Relaxed structures from a DFT study of SiHCl adsorbed on Si-terminated NbSi2(10-12)

They can include metastable forms and reference structures, such as a clean host or a free molecule. Learned potentials proposed many of the starting structures, and made any amorphous part.

A slab (ClHNb27Si61), relaxed in rev-vdW-DF2 with the first 45 atoms held:
90
Lattice="14.3393 0 0 -4.658 10.7008 0 0 0 25" pbc="T T F"
Si 10.837 1.617 6
Si 6.56 2.243 6.037
Si -0.275 5.184 6
Si 9.787 5.81 6.037
Si 2.952 8.751 6
Si -1.325 9.377 6.037
Si 13.782 0.504 6.487
Si 2.67 4.071 6.487
Si 5.897 7.638 6.487
Nb 8.364 0.541 6.881
Si 4.105 1.081 6.863
Nb 11.592 4.108 6.881
Si 7.332 4.648 6.863
Nb 0.479 7.674 6.881
Si 10.559 8.215 6.863
Nb 0.284 2.986 7.313
Nb 3.511 6.553 7.313
Nb 6.738 10.12 7.313
Nb 1.702 0.082 7.744
Nb 4.929 3.648 7.744
Nb 8.156 7.215 7.744
Si 9.119 3.031 7.763
Si -1.993 6.598 7.763
Si 1.234 10.165 7.763
Si 12.238 1.901 8.138
Si 1.126 5.468 8.138
Si 4.353 9.035 8.138
Si 6.803 2.023 8.588
Si 2.526 2.649 8.626
Si 10.03 5.59 8.588
Si 5.753 6.216 8.626
Si -1.082 9.157 8.588
Si 8.981 9.783 8.626
Si 9.748 0.911 9.076
Si -1.364 4.478 9.076
Si 1.863 8.045 9.076
Nb 4.331 0.947 9.47
Si 0.071 1.487 9.451
Nb 7.558 4.514 9.47
Si 3.298 5.054 9.451
Nb 10.785 8.081 9.47
Si 6.525 8.621 9.451
Nb 10.589 3.393 9.901
Nb -0.523 6.96 9.901
Nb 2.704 10.526 9.901
Nb 11.993 0.489 10.3
Si 5.101 3.434 10.319
Nb 0.901 4.053 10.333
Si 8.307 6.989 10.322
Nb 4.12 7.622 10.309
Si -2.805 10.561 10.333
Si 8.217 2.305 10.713
Si 11.45 5.872 10.712
Si 0.34 9.433 10.714
Si 2.796 2.437 11.176
Si 12.838 3.067 11.184
Si 1.709 6.637 11.192
Si 9.173 9.552 11.201
Si 4.946 10.192 11.174
Si 5.957 5.996 11.262
Si 5.688 1.305 11.745
Si 8.934 4.894 11.707
Si -2.19 8.464 11.73
Nb 3.531 4.971 12.029
Nb 6.761 8.515 12.036
Nb 0.332 1.381 12.085
Si 10.463 1.896 12.2
Si -0.669 5.464 12.211
Si 2.584 9.027 12.202
Nb 6.587 3.763 12.42
Nb 9.8 7.332 12.41
Nb 3.337 0.202 12.454
Si 12.286 0.213 12.933
Nb 7.96 0.881 12.865
Nb 11.191 4.442 12.864
Si 4.377 7.374 12.947
Nb 0.08 8.011 12.866
Si 1.178 3.885 12.96
Si 4.177 2.746 13.23
Si 7.427 6.194 13.22
Si -3.836 9.74 13.232
Si 12.771 2.571 13.59
Si 8.921 3.282 13.59
Si 1.712 6.201 13.614
Si -2.189 6.835 13.604
Si 4.928 9.74 13.572
Si 1.065 10.38 13.611
Si 2.1 1.729 14.075
H 2.834 0.159 14.295
Cl 1.634 1.878 16.092

A slab (ClHNb27Si61), relaxed in rev-vdW-DF2 with the first 45 atoms held:
90
Lattice="14.3393 0 0 -4.658 10.7008 0 0 0 25" pbc="T T F"
Si 10.837 1.617 6
Si 6.56 2.243 6.037
Si -0.275 5.184 6
Si 9.787 5.81 6.037
Si 2.952 8.751 6
Si -1.325 9.377 6.037
Si 13.782 0.504 6.487
Si 2.67 4.071 6.487
Si 5.897 7.638 6.487
Nb 8.364 0.541 6.881
Si 4.105 1.081 6.863
Nb 11.592 4.108 6.881
Si 7.332 4.648 6.863
Nb 0.479 7.674 6.881
Si 10.559 8.215 6.863
Nb 0.284 2.986 7.313
Nb 3.511 6.553 7.313
Nb 6.738 10.12 7.313
Nb 1.702 0.082 7.744
Nb 4.929 3.648 7.744
Nb 8.156 7.215 7.744
Si 9.119 3.031 7.763
Si -1.993 6.598 7.763
Si 1.234 10.165 7.763
Si 12.238 1.901 8.138
Si 1.126 5.468 8.138
Si 4.353 9.035 8.138
Si 6.803 2.023 8.588
Si 2.526 2.649 8.626
Si 10.03 5.59 8.588
Si 5.753 6.216 8.626
Si -1.082 9.157 8.588
Si 8.981 9.783 8.626
Si 9.748 0.911 9.076
Si -1.364 4.478 9.076
Si 1.863 8.045 9.076
Nb 4.331 0.947 9.47
Si 0.071 1.487 9.451
Nb 7.558 4.514 9.47
Si 3.298 5.054 9.451
Nb 10.785 8.081 9.47
Si 6.525 8.621 9.451
Nb 10.589 3.393 9.901
Nb -0.523 6.96 9.901
Nb 2.704 10.526 9.901
Nb 12.004 0.504 10.312
Si 5.086 3.431 10.32
Nb 0.894 4.06 10.309
Si 8.304 6.99 10.319
Nb 4.119 7.63 10.312
Si -2.797 10.567 10.332
Si 8.218 2.31 10.709
Si 11.442 5.861 10.71
Si 0.335 9.438 10.743
Si 12.834 3.07 11.185
Si 1.732 6.622 11.154
Si 9.168 9.564 11.219
Si 4.95 10.198 11.17
Si 2.726 2.434 11.261
Si 5.951 6.002 11.253
Si -2.15 8.443 11.634
Si 5.717 1.336 11.676
Si 8.936 4.903 11.713
Nb 0.304 1.381 12.032
Nb 3.54 4.941 12.044
Nb 6.765 8.519 12.037
Si 10.456 1.906 12.213
Si -0.639 5.471 12.224
Si 2.569 9.04 12.215
Nb 6.587 3.776 12.404
Nb 9.803 7.363 12.401
Nb 3.343 0.191 12.487
Nb 7.971 0.89 12.863
Nb 11.193 4.458 12.874
Si 4.378 7.389 12.942
Nb 0.113 8.018 12.934
Si 12.243 0.234 12.953
Si 1.141 3.77 12.951
Si 4.214 2.64 13.21
Si 7.413 6.207 13.208
Si -3.672 9.813 13.198
Si 1.743 6.138 13.545
Si 12.784 2.586 13.584
Si 8.917 3.3 13.607
Si -2.295 6.864 13.59
Si 4.955 9.767 13.574
Si 1.056 10.55 13.632
Si -1.568 9.124 14.516
H 0.057 8.532 14.759
Cl -1.781 9.461 16.554

A slab (ClHNb27Si61), relaxed in rev-vdW-DF2 with the first 45 atoms held:
90
Lattice="14.3393 0 0 -4.658 10.7008 0 0 0 25" pbc="T T F"
Si 10.837 1.617 6
Si 6.56 2.243 6.037
Si -0.275 5.184 6
Si 9.787 5.81 6.037
Si 2.952 8.751 6
Si -1.325 9.377 6.037
Si 13.782 0.504 6.487
Si 2.67 4.071 6.487
Si 5.897 7.638 6.487
Nb 8.364 0.541 6.881
Si 4.105 1.081 6.863
Nb 11.592 4.108 6.881
Si 7.332 4.648 6.863
Nb 0.479 7.674 6.881
Si 10.559 8.215 6.863
Nb 0.284 2.986 7.313
Nb 3.511 6.553 7.313
Nb 6.738 10.12 7.313
Nb 1.702 0.082 7.744
Nb 4.929 3.648 7.744
Nb 8.156 7.215 7.744
Si 9.119 3.031 7.763
Si -1.993 6.598 7.763
Si 1.234 10.165 7.763
Si 12.238 1.901 8.138
Si 1.126 5.468 8.138
Si 4.353 9.035 8.138
Si 6.803 2.023 8.588
Si 2.526 2.649 8.626
Si 10.03 5.59 8.588
Si 5.753 6.216 8.626
Si -1.082 9.157 8.588
Si 8.981 9.783 8.626
Si 9.748 0.911 9.076
Si -1.364 4.478 9.076
Si 1.863 8.045 9.076
Nb 4.331 0.947 9.47
Si 0.071 1.487 9.451
Nb 7.558 4.514 9.47
Si 3.298 5.054 9.451
Nb 10.785 8.081 9.47
Si 6.525 8.621 9.451
Nb 10.589 3.393 9.901
Nb -0.523 6.96 9.901
Nb 2.704 10.526 9.901
Nb 12.006 0.494 10.305
Si 5.094 3.424 10.318
Nb 0.89 4.065 10.31
Si 8.313 6.992 10.322
Nb 4.123 7.624 10.312
Si -2.809 10.556 10.318
Si 8.217 2.314 10.706
Si 11.436 5.872 10.709
Si 0.327 9.431 10.749
Si 2.725 2.439 11.222
Si 12.836 3.059 11.177
Si 1.732 6.63 11.158
Si 9.18 9.567 11.243
Si 4.955 10.193 11.162
Si 5.957 6 11.251
Si 5.696 1.322 11.732
Si 8.926 4.9 11.713
Si -2.17 8.469 11.679
Nb 0.307 1.376 12.03
Nb 3.545 4.954 12.039
Nb 6.767 8.515 12.038
Si 10.467 1.893 12.204
Si -0.625 5.424 12.196
Si 2.572 9.026 12.184
Nb 6.581 3.771 12.411
Nb 9.814 7.351 12.418
Nb 3.326 0.224 12.458
Nb 7.989 0.9 12.845
Si 12.268 0.219 12.943
Nb 11.184 4.424 12.856
Si 4.386 7.391 12.949
Nb 0.08 7.991 12.93
Si 1.18 3.75 12.951
Si 4.164 2.677 13.194
Si 7.409 6.207 13.218
Si -3.68 9.779 13.228
Si 1.738 6.148 13.542
Si -2.235 6.763 13.495
Si 12.789 2.574 13.576
Si 8.915 3.293 13.597
Si 4.976 9.778 13.561
Si 1.185 10.462 13.679
Si -0.869 9.826 14.673
H -0.474 8.261 14.77
Cl -1.169 10.052 16.705

A slab (ClHNb27Si61), relaxed in rev-vdW-DF2 with the first 45 atoms held:
90
Lattice="14.3393 0 0 -4.658 10.7008 0 0 0 25" pbc="T T F"
Si 10.837 1.617 6
Si 6.56 2.243 6.037
Si -0.275 5.184 6
Si 9.787 5.81 6.037
Si 2.952 8.751 6
Si -1.325 9.377 6.037
Si 13.782 0.504 6.487
Si 2.67 4.071 6.487
Si 5.897 7.638 6.487
Nb 8.364 0.541 6.881
Si 4.105 1.081 6.863
Nb 11.592 4.108 6.881
Si 7.332 4.648 6.863
Nb 0.479 7.674 6.881
Si 10.559 8.215 6.863
Nb 0.284 2.986 7.313
Nb 3.511 6.553 7.313
Nb 6.738 10.12 7.313
Nb 1.702 0.082 7.744
Nb 4.929 3.648 7.744
Nb 8.156 7.215 7.744
Si 9.119 3.031 7.763
Si -1.993 6.598 7.763
Si 1.234 10.165 7.763
Si 12.238 1.901 8.138
Si 1.126 5.468 8.138
Si 4.353 9.035 8.138
Si 6.803 2.023 8.588
Si 2.526 2.649 8.626
Si 10.03 5.59 8.588
Si 5.753 6.216 8.626
Si -1.082 9.157 8.588
Si 8.981 9.783 8.626
Si 9.748 0.911 9.076
Si -1.364 4.478 9.076
Si 1.863 8.045 9.076
Nb 4.331 0.947 9.47
Si 0.071 1.487 9.451
Nb 7.558 4.514 9.47
Si 3.298 5.054 9.451
Nb 10.785 8.081 9.47
Si 6.525 8.621 9.451
Nb 10.589 3.393 9.901
Nb -0.523 6.96 9.901
Nb 2.704 10.526 9.901
Nb 12.005 0.491 10.312
Si 5.078 3.435 10.327
Nb 0.893 4.064 10.307
Si 8.319 6.988 10.328
Nb 4.119 7.627 10.308
Si -2.809 10.552 10.317
Si 8.218 2.304 10.729
Si 11.449 5.871 10.709
Si 0.334 9.43 10.71
Si 2.723 2.421 11.213
Si 12.842 3.066 11.173
Si 5.928 5.976 11.234
Si 1.721 6.627 11.181
Si 4.957 10.185 11.161
Si 9.18 9.559 11.253
Si 5.709 1.325 11.635
Si 8.946 4.86 11.732
Si -2.176 8.46 11.709
Nb 0.315 1.378 12.033
Nb 3.528 4.947 12.041
Nb 6.755 8.521 12.041
Si 10.482 1.873 12.162
Si -0.646 5.463 12.214
Si 2.602 9.023 12.23
Nb 3.347 0.215 12.391
Nb 9.824 7.329 12.414
Nb 6.59 3.758 12.479
Nb 7.947 0.899 12.893
Nb 11.212 4.45 12.863
Nb 0.079 8.008 12.872
Si 12.279 0.243 12.951
Si 1.143 3.79 12.95
Si 4.382 7.343 12.96
Si 7.442 6.263 13.129
Si 4.147 2.662 13.24
Si -3.69 9.776 13.208
Si 0.988 10.399 13.546
Si 12.849 2.616 13.575
Si 9.058 3.216 13.633
Si 1.684 6.158 13.583
Si -2.178 6.861 13.608
Si 4.926 9.742 13.568
H 6.542 3.858 14.378
Si 6.216 2.153 14.485
Cl 6.195 2.237 16.56

A slab (ClHNb27Si61), relaxed in rev-vdW-DF2 with the first 45 atoms held:
90
Lattice="14.3393 0 0 -4.658 10.7008 0 0 0 25" pbc="T T F"
Si 10.837 1.617 6
Si 6.56 2.243 6.037
Si -0.275 5.184 6
Si 9.787 5.81 6.037
Si 2.952 8.751 6
Si -1.325 9.377 6.037
Si 13.782 0.504 6.487
Si 2.67 4.071 6.487
Si 5.897 7.638 6.487
Nb 8.364 0.541 6.881
Si 4.105 1.081 6.863
Nb 11.592 4.108 6.881
Si 7.332 4.648 6.863
Nb 0.479 7.674 6.881
Si 10.559 8.215 6.863
Nb 0.284 2.986 7.313
Nb 3.511 6.553 7.313
Nb 6.738 10.12 7.313
Nb 1.702 0.082 7.744
Nb 4.929 3.648 7.744
Nb 8.156 7.215 7.744
Si 9.119 3.031 7.763
Si -1.993 6.598 7.763
Si 1.234 10.165 7.763
Si 12.238 1.901 8.138
Si 1.126 5.468 8.138
Si 4.353 9.035 8.138
Si 6.803 2.023 8.588
Si 2.526 2.649 8.626
Si 10.03 5.59 8.588
Si 5.753 6.216 8.626
Si -1.082 9.157 8.588
Si 8.981 9.783 8.626
Si 9.748 0.911 9.076
Si -1.364 4.478 9.076
Si 1.863 8.045 9.076
Nb 4.331 0.947 9.47
Si 0.071 1.487 9.451
Nb 7.558 4.514 9.47
Si 3.298 5.054 9.451
Nb 10.785 8.081 9.47
Si 6.525 8.621 9.451
Nb 10.589 3.393 9.901
Nb -0.523 6.96 9.901
Nb 2.704 10.526 9.901
Nb 12.005 0.494 10.303
Si 5.09 3.424 10.321
Nb 0.892 4.064 10.311
Si 8.313 6.992 10.321
Nb 4.122 7.622 10.312
Si -2.817 10.556 10.316
Si 8.219 2.313 10.706
Si 11.441 5.875 10.71
Si 0.333 9.42 10.751
Si 2.731 2.433 11.222
Si 12.836 3.064 11.178
Si 1.72 6.64 11.182
Si 9.181 9.569 11.243
Si 4.956 10.195 11.167
Si 5.958 5.998 11.251
Si 5.703 1.324 11.723
Si 8.928 4.901 11.713
Si -2.17 8.478 11.701
Nb 0.307 1.379 12.027
Nb 3.542 4.954 12.036
Nb 6.768 8.515 12.036
Si 10.474 1.892 12.204
Si -0.617 5.43 12.201
Si 2.586 9.019 12.212
Nb 3.339 0.229 12.444
Nb 6.583 3.771 12.415
Nb 9.809 7.35 12.418
Nb 7.996 0.904 12.845
Si 12.28 0.213 12.941
Nb 11.187 4.425 12.853
Nb 0.078 8.002 12.939
Si 1.192 3.749 12.951
Si 4.401 7.37 12.951
Si 4.172 2.669 13.196
Si 7.409 6.206 13.22
Si -3.689 9.78 13.23
Si -2.223 6.767 13.489
Si 12.787 2.572 13.573
Si 8.925 3.291 13.595
Si 1.737 6.151 13.561
Si 4.952 9.755 13.562
Si 1.159 10.457 13.623
Si -0.855 10.53 14.898
Cl -0.562 8.462 15.612
H 3.788 0.542 16.215
